Relaxed point defects in La12Ni5Bi (Immm)

Each is one defect in a periodic cell, named by the atoms that it adds and removes. Nearby atoms may have rearranged, and its site needn't be the most stable one. Unless it was free, the lattice is the bulk crystal's, which may come from another functional.

One Ni vacancy (Bi3La36Ni14), relaxed in r2SCAN:
53
Lattice="0 10.1489 0 0 0 -10.6809 -14.6187 -15.2234 16.0214" pbc="T T T"
La 0 1.884 -8.634
La 0 8.265 -8.634
La -3.056 0 -7.213
Ni 0 5.074 -6.687
Ni -4.857 -1.34 -5.34
Bi 0 0 -5.34
Ni -4.857 1.34 -5.34
La -1.865 3.289 -5.34
La -1.865 6.86 -5.34
Ni 0 5.074 -3.994
La -3.056 0 -3.468
La -4.866 -3.179 -3.281
La -4.866 3.179 -3.281
La 0 1.884 -2.047
La 0 8.265 -2.047
La -7.948 -5.074 -1.868
La -1.785 5.074 -1.855
Ni -4.905 0 -1.334
Bi -4.886 -5.074 0
La -6.79 -1.791 0
La -3.103 -1.826 0
Ni -9.744 0 0
La -6.79 1.791 0
La -3.103 1.826 0
Ni 0 3.653 0
Ni 0 6.496 0
Ni -4.905 0 1.334
La -7.948 -5.074 1.868
La -1.785 5.074 1.855
La -9.753 -8.254 2.059
La -9.753 -1.895 2.059
La -4.866 -3.179 3.281
La -4.866 3.179 3.281
La -12.834 -10.149 3.486
La -6.671 0 3.472
Ni -9.713 -5.074 4.006
La -11.515 -6.9 5.34
La -7.829 -6.866 5.34
Ni -4.874 -5.074 5.34
La -7.829 -3.283 5.34
La -11.515 -3.249 5.34
Bi -9.733 0 5.34
Ni -9.713 -5.074 6.675
La -12.834 -10.149 7.195
La -6.671 0 7.209
La -9.753 -8.254 8.621
La -9.753 -1.895 8.621
La -11.563 -5.074 8.808
La -12.754 -11.934 10.681
La -12.754 -8.364 10.681
Ni -9.761 -6.414 10.681
Ni -9.761 -3.735 10.681
La -11.563 -5.074 12.554
